Relaxed structures: amorphous Zn54Ga40Sn6 oxide

A learned potential made each cell by melting and quenching, and DFT then relaxed it at 0 K.

A cell of the glass, with its volume free (Ga18O55Sn2Zn24), relaxed in r2SCAN+rVV10:
99
Lattice="10.7104 0 0 0 10.7104 0 0 0 10.7104" pbc="T T T"
O 4.863 6.626 0.046
Zn 8.682 10.669 0.409
O 5.933 1.468 0.493
O 2.27 8.66 0.605
O 5.85 9.17 0.645
O 9.036 1.941 0.726
O 4.082 3.872 0.706
Zn 8.695 6.682 0.688
Ga 5.836 3.313 0.793
Zn 3.05 6.942 1.049
O 9.636 9.028 1.028
Ga 0.605 5.338 1.067
Ga 2.701 10.303 1.23
O 1.166 3.568 1.288
Ga 5.719 7.529 1.499
Zn 0.068 2.057 1.596
Zn 5.902 10.708 1.835
O 1.271 0.597 1.889
O 7.177 6.537 1.932
Ga 2.821 4.028 2.009
O 10.17 6.469 2.044
O 7.9 0.268 2.272
O 2.151 5.746 2.337
O 6.717 3.412 2.429
Ga 8.092 2.153 2.492
O 3.918 0.07 2.576
Ga 10.086 8.22 2.639
O 4.36 7.422 2.746
Zn 2.412 1.424 3.204
O 9.684 2.95 3.185
Zn 7.181 5.162 3.168
O 3.197 3.097 3.512
O 1.024 8.553 3.474
O 6.087 9.656 3.621
Zn 1.537 6.657 3.927
O 8.85 8.367 4.011
Sn 7.938 10.166 4.22
Ga 4.454 10.194 4.28
O 7.543 1.595 4.448
Zn 9.835 4.551 4.371
O 9.899 0.11 4.473
Ga 4.429 7.261 4.572
O 2.12 0.345 4.801
Ga 0.739 9.848 4.764
Zn 9.609 1.886 4.889
O 7.91 4.764 4.854
O 0.052 6.056 4.912
Zn 3.36 4.111 5.122
O 3.091 6.065 5.133
O 4.656 0.985 5.416
O 6.023 6.885 5.365
Ga 6.132 2.145 5.505
O 4.01 8.866 5.471
Zn 9.78 7.516 5.618
O 5.146 3.703 5.815
O 9.924 3.291 6.055
Ga 2.957 1.27 6.179
Ga 7.275 5.828 6.183
O 7.437 10.001 6.183
O 2.19 2.929 6.269
O 0.371 8.906 6.31
Zn 6.574 8.37 6.513
O 8.333 7.23 6.883
Zn 2.515 6.219 6.989
O 6.89 2.123 7.21
Zn 8.296 3.4 7.369
Sn 0.607 3.388 7.516
O 0.929 5.313 7.546
Zn 4.143 9.38 7.471
O 2.752 0.153 7.609
Ga 5.226 3.931 7.675
O 6.876 4.891 7.74
Zn 7.302 0.359 7.816
O 2.702 7.975 7.974
Ga 1.121 8.987 7.973
O 3.916 5.236 8.152
O 5.562 8.022 8.186
O 9.664 3.051 8.617
Zn 8.821 8.149 8.574
O 5.493 10.507 8.654
O 4.495 2.719 8.831
O 10.664 7.882 8.999
O 1.686 2.706 9.071
Zn 4.022 7.004 9.084
Ga 1.993 0.913 9.18
Zn 0.351 6.015 9.193
O 0.697 10.344 9.228
O 8.073 9.978 9.284
Zn 6.55 5.81 9.649
Ga 6.419 8.991 9.606
Ga 4.902 1.171 9.712
Zn 3.046 4.112 9.685
O 7.6 7.39 9.908
Zn 8.879 3.533 10.307
O 6.991 4.104 10.334
O 1.932 5.761 10.394
O 3.274 0.607 10.463
O 9.828 5.251 10.518
Zn 0.48 8.931 10.651

A cell of the glass, with its volume free (Ga18O57Sn3Zn24), relaxed in r2SCAN+rVV10:
102
Lattice="10.7539 0 0 0 10.7539 0 0 0 10.7539" pbc="T T T"
Ga 4.057 3.531 0.209
O 7.494 5.733 0.355
Ga 1.222 0.166 0.608
Zn 9.041 9.736 0.723
O 7.683 0.869 0.885
Zn 4.014 0.692 1.077
Ga 0.219 6.986 1.118
O 5.088 7.314 1.092
Zn 3.272 8.057 1.096
Zn 6.383 8.711 1.183
O 10.291 5.274 1.283
O 2.005 6.474 1.267
Zn 9.349 1.917 1.517
Zn 1.876 4.508 1.669
O 2.181 9.637 1.722
O 0.354 1.2 1.841
O 5.277 10.235 1.847
O 3.864 3.993 1.953
Zn 7.204 5.245 2.195
O 10.408 8.513 2.195
O 8.486 3.614 2.257
O 7.889 9.373 2.383
Ga 6.96 0.291 2.517
O 3.29 1.39 2.879
Ga 10.028 4.621 3.08
Ga 4.562 2.841 3.203
O 0.988 3.762 3.173
O 7.535 6.863 3.165
Ga 1.017 9.378 3.163
Ga 8.962 7.984 3.347
O 8.483 1.072 3.504
O 5.991 1.637 3.468
Zn 1.31 1.682 3.503
O 6.118 4.217 3.455
Zn 4.184 10.6 3.655
O 10.261 6.417 3.779
Zn 6.076 7.768 3.922
Sn 7.657 2.848 4.039
O 0.588 10.726 4.377
O 1.752 8.365 4.518
O 5.493 9.463 4.492
O 9.308 3.86 4.635
Zn 2.046 3.972 4.797
Zn 9.404 0.101 4.916
O 4.006 3.426 4.921
Ga 0.819 6.865 4.985
O 9.129 8.895 4.987
O 5.361 6.494 5.133
Ga 5.463 4.626 5.233
O 2.207 5.73 5.409
O 1.51 2.282 5.545
O 3.403 0.023 5.618
O 6.953 3.596 5.876
Zn 1.658 9.907 5.894
Zn 3.526 1.944 6.243
O 9.135 1.453 6.29
Zn 8.615 4.692 6.274
O 7.839 6.442 6.426
Sn 5.188 10.143 6.382
Ga 9.011 7.87 6.505
O 5.659 1.258 6.618
Ga 10.728 2.371 6.603
O 10.668 6.968 6.614
Ga 3.112 6.011 6.963
Sn 5.962 6.953 7.044
O 6.632 8.896 6.993
O 10.293 4.099 7.062
O 4.784 5.118 7.087
Zn 7.382 1.968 7.22
O 3.963 7.659 7.213
O 1.525 9.345 7.726
Ga 0.067 5.611 7.92
O 3.535 2.581 8.118
O 0.538 1.656 8.225
O 9.063 8.572 8.195
O 1.88 5.624 8.285
Zn 5.133 3.73 8.368
O 4.502 10.067 8.367
Ga 3.132 8.819 8.461
Zn 7.395 9.628 8.689
O 7.837 0.703 8.822
O 6.859 3.179 8.786
O 6.569 6.905 8.934
O 9.354 5.67 9.018
Zn 0.12 8.992 8.976
Zn 4.222 1.037 9.066
Zn 9.734 1.193 9.185
Zn 1.836 2.557 9.204
Ga 8.518 7.232 9.629
O 4.548 5.032 9.96
O 2.851 7.9 9.962
Zn 2.609 5.926 10.071
Ga 7.242 1.969 10.154
O 10.489 10.447 10.336
O 2.65 0.847 10.423
O 9.09 2.647 10.397
O 10.272 7.731 10.373
O 7.645 8.751 10.45
Ga 5.824 6.252 10.498
O 2.23 3.842 10.564
Zn 9.086 4.533 10.6
O 5.136 2.02 10.662

A cell of the glass, with its volume free (Ga18O58Sn3Zn25), relaxed in r2SCAN+rVV10:
104
Lattice="10.7317 0 0 0 10.7317 0 0 0 10.7317" pbc="T T T"
Sn 1.279 8.386 0.011
Zn 5.6 7.576 0.104
O 2.778 9.714 0.231
Ga 0.561 5.341 0.321
O 9.988 7.922 0.348
Ga 0.343 2.279 0.491
O 7.186 1.07 0.754
O 3.87 2.121 0.823
O 6.477 3.755 0.812
O 9.369 2.763 0.882
Zn 4.509 4.159 0.881
Zn 7.935 5.049 1.059
O 7.547 8.973 1.097
Ga 5.511 1.349 1.4
O 9.988 0.014 1.689
O 4.649 7.7 1.738
Ga 9.346 9.047 1.693
O 5.096 10.313 1.906
O 1.271 2.247 2.049
O 1.574 8.142 1.999
O 0.52 5.287 2.102
Sn 3.345 9.213 2.228
Zn 8.597 1.52 2.3
O 4.547 5.055 2.564
Ga 6.67 9.687 2.603
Ga 3.202 1.985 2.71
O 7.133 5.852 2.68
Zn 0.742 0.43 2.823
O 2.658 0.239 2.897
Zn 6.351 3.85 3.024
O 5.18 2.107 3.084
Ga 5.476 6.73 3.086
Zn 0.967 3.808 3.226
O 9.69 8.126 3.301
O 8.105 3.126 3.441
O 7.675 0.188 3.502
Zn 0.54 6.671 3.458
Zn 8.338 6.779 3.83
O 6.491 8.303 3.796
O 2.75 3.285 3.92
Ga 3.737 4.793 4.246
O 3.343 8.758 4.202
O 0.202 0.205 4.629
O 9.703 5.666 4.647
O 2.031 5.742 4.672
Ga 9.064 3.839 4.816
Zn 9.995 9.297 4.822
O 0.125 3.271 4.876
O 4.781 6.392 4.857
O 5.391 4.006 5.024
Zn 5.366 2.098 5.106
Zn 7.75 0.573 5.363
Zn 3.032 7.288 5.356
Zn 3.912 10.095 5.385
O 3.753 1.23 5.569
O 7.41 6.779 5.72
Ga 6.7 8.469 5.67
Ga 0.056 1.552 5.859
O 8.974 1.956 5.971
Ga 6.183 5.366 6.014
O 8.264 9.488 6.033
Zn 1.298 4.413 6.149
O 7.905 4.336 6.375
O 0.024 8.296 6.373
O 5.276 9.183 6.474
O 6.487 1.515 6.64
Zn 9.114 6.132 6.573
O 1.265 2.377 7.036
Ga 2.801 1.409 7.105
O 2.527 7.532 7.23
O 10.678 0.003 7.277
Ga 7.859 2.698 7.323
Ga 1.363 9.294 7.28
O 10.647 5.227 7.431
O 2.878 10.273 7.408
O 2.71 4.765 7.542
Ga 9.338 9.144 7.594
O 5.552 5.755 7.687
Zn 0.772 6.813 8.034
O 8.854 7.424 8.168
Zn 4.616 9.411 8.283
Zn 5.549 1.517 8.43
Sn 3.724 6.269 8.38
O 3.598 1.907 8.72
O 9.253 2.382 8.703
O 6.733 3.071 8.831
Zn 10.293 3.988 8.808
Ga 10.173 0.744 8.9
O 0.618 8.73 8.896
Zn 2.754 3.619 9.12
O 8.782 10.228 9.068
Zn 6.162 4.855 9.357
O 4.39 7.84 9.38
O 5.516 10.639 9.46
O 4.162 4.884 9.885
Ga 8.782 7.003 9.929
O 0.869 0.969 10.031
O 1.591 6.507 10.011
Zn 2.972 0.753 10.234
O 1.062 3.741 10.168
Zn 7.242 10.256 10.251
Zn 7.825 2.621 10.435
O 9.499 5.302 10.372
O 7.063 6.403 10.372

A cell of the glass, with its volume free (Ga18O55Sn2Zn24), relaxed in r2SCAN+rVV10:
99
Lattice="10.889 0 0 0 10.889 0 0 0 10.889" pbc="T T T"
O 7.175 0.825 0.246
Zn 2.831 2.776 0.255
O 1.305 5.421 0.291
O 3.99 4.364 0.648
Ga 3.393 8.573 0.79
O 1.756 9.492 0.981
O 4.898 9.635 0.962
Zn 8.144 4.793 1.284
O 8.815 8.095 1.259
Zn 0.566 1.396 1.483
Zn 3.922 0.451 1.565
O 6.656 5.902 1.601
O 3.465 6.942 1.69
O 2.396 1.715 1.932
O 5.862 3.014 1.938
O 9.698 1.495 1.965
Ga 5.224 4.794 1.958
Zn 0.934 5.041 2.121
Zn 7.892 0.712 2.201
O 9.52 4.623 2.599
Zn 0.961 8.546 2.6
O 0.446 6.746 2.897
Ga 8.772 8.705 2.948
Zn 5.624 9.678 2.966
O 4.896 0.535 3.21
O 7.55 10.046 3.306
Zn 9.322 2.821 3.434
Zn 6.631 6.712 3.385
O 2.714 8.927 3.432
O 1.398 3.835 3.549
Ga 2.49 2.368 3.645
O 4.992 5.474 3.635
Ga 3.787 7.245 3.552
O 7.593 1.916 3.697
Ga 5.757 2.122 3.712
O 10.353 9.352 3.697
Ga 9.872 6.078 3.765
O 5.395 8.09 3.866
O 8.409 7.174 3.988
O 4.127 2.909 4.335
O 2.173 0.964 4.818
Ga 2.522 9.992 4.868
O 3.028 6.518 5.017
Zn 3.902 4.746 5.108
Zn 7.331 0.141 5.194
O 10.032 2.896 5.194
Zn 0.72 3.825 5.461
O 10.546 5.721 5.482
Ga 10.237 9.749 5.488
O 5.988 1.51 5.698
Zn 4.071 1.273 5.766
O 9.146 0.251 5.915
Zn 1.454 6.308 5.922
O 1.095 9.715 6.081
O 3.886 10.187 6.082
O 2.281 4.315 6.447
O 6.886 9.507 6.485
Ga 9.522 1.915 6.636
O 5.108 4.379 6.745
O 9.759 8.545 6.936
Zn 9.37 5.955 6.973
Zn 6.369 2.796 7.109
Ga 5.161 9.394 7.101
Zn 1.637 0.47 7.192
Zn 5.888 6.06 7.181
O 7.645 6.687 7.304
O 4.755 7.609 7.389
O 3.205 1.722 7.501
O 0.202 1.714 7.63
O 8.196 2.73 7.606
Ga 7.959 8.507 7.59
O 1.568 7.122 7.675
Sn 3.49 3.749 7.99
Ga 0.448 8.553 8.004
Ga 3.282 7.18 8.351
O 10.049 5.079 8.498
O 1.463 9.952 8.658
O 5.074 10.161 8.788
Zn 4.254 0.935 8.919
O 5.32 2.756 8.866
O 3.728 5.485 8.996
Zn 8.741 3.829 9.125
Ga 0.594 2.406 9.285
O 2.115 3.421 9.433
O 7.724 8.956 9.399
O 10.575 7.874 9.612
Zn 0.186 5.973 9.772
O 3.111 7.647 10.117
O 9.988 2.786 10.225
Zn 6.233 9.943 10.316
Ga 0.947 10.251 10.384
O 1.323 1.175 10.542
Ga 9.193 8.729 10.519
O 7.478 3.869 10.604
O 9.999 10.403 10.617
Zn 9.11 1.224 10.799
O 4.308 1.449 10.84
Sn 6.019 2.548 10.827
Ga 3.089 5.854 10.873

A cell of the glass, with its volume free (Ga18O57Sn3Zn24), relaxed in r2SCAN+rVV10:
102
Lattice="10.752 0 0 0 10.752 0 0 0 10.752" pbc="T T T"
Zn 3.825 3.6 0.433
O 10.412 10.06 0.396
O 3.553 10.372 0.613
O 8.124 1.048 0.667
Zn 7.381 2.862 0.74
O 6.318 9.042 0.767
Ga 4.475 8.868 1.029
O 0.644 1.821 1.133
O 6.357 6.282 1.129
O 9.094 7.614 1.144
O 2.44 4.896 1.202
Ga 10.157 6.03 1.205
Ga 2.549 6.747 1.198
O 0.821 7.358 1.24
Zn 2.214 0.579 1.579
Ga 9.845 0.855 1.59
O 5.613 3.481 1.605
O 8.299 4.258 1.845
Ga 7.359 7.664 1.884
O 3.235 2.222 1.953
Ga 10.581 8.9 1.964
Zn 7.193 10.368 2.137
O 3.893 7.564 2.198
Zn 1.586 3.419 2.351
O 1.3 9.982 2.618
Ga 4.888 2.143 2.743
Sn 6.57 4.999 2.689
O 0.068 5.055 2.694
O 9.203 10.165 2.718
O 6.333 1.076 2.972
O 9.529 2.064 3.176
Ga 9.416 3.922 3.274
O 6.791 8.768 3.296
O 7.826 6.449 3.462
O 5.013 5.586 3.848
O 10.656 8.095 3.866
Ga 4.272 7.351 4.002
O 3.752 9.399 4.059
Zn 7.593 1.826 4.206
O 1.419 2.896 4.32
O 7.204 3.772 4.318
Zn 0.337 6.249 4.316
Sn 1.736 9.044 4.323
O 2.415 7.05 4.437
O 4.562 2.67 4.482
Zn 10.636 1.405 4.645
Zn 9.434 9.657 4.619
Ga 7.197 7.675 4.802
O 9.885 4.431 5.044
Ga 2.974 2.393 5.271
Zn 5.309 4.243 5.251
O 0.463 10.369 5.304
O 8.657 0.888 5.495
O 5.377 7.766 5.525
Ga 4.119 9.883 5.797
Zn 8.112 4.67 5.913
O 8.255 8.839 5.921
O 2.999 0.759 6.061
Sn 0.699 3.88 6.248
O 5.587 0.016 6.34
O 0.84 6.036 6.334
O 7.513 6.434 6.284
Zn 2.508 7.033 6.444
O 2.438 9.067 6.394
Zn 7.462 10.476 6.516
O 0.355 1.872 6.591
O 2.687 3.721 6.58
Ga 1.437 0.138 6.886
O 5.461 4.677 7.049
Ga 5.714 6.531 7.077
Zn 9.188 1.824 7.208
O 8.193 3.444 7.336
O 3.97 6.983 7.603
Zn 8.331 7.703 7.632
Ga 5.427 0.612 8.122
O 10.704 4.27 8.056
O 7.307 0.881 8.216
Zn 6.462 3.34 8.173
Ga 0.292 6.085 8.211
Zn 3.514 3.515 8.331
O 9.979 7.471 8.543
O 4.919 2.256 8.568
O 6.589 7.05 8.725
O 1.546 10.734 8.708
O 4.851 9.805 8.866
O 9.766 1.697 9.18
Zn 9.163 3.779 9.217
O 1.798 5.988 9.227
O 8.232 9.405 9.22
Ga 3.571 6.405 9.257
Zn 6.377 8.819 9.54
Zn 3.039 9.898 9.542
Ga 8.461 0.449 9.648
Zn 0.897 1.511 9.814
O 2.339 2.897 9.809
O 4.474 4.88 9.755
O 7.329 3.904 9.878
Zn 6.375 5.574 10.08
Zn 9.793 8.58 10.079
Zn 1.247 4.372 10.28
O 10.202 4.976 10.489
O 3.452 7.763 10.509
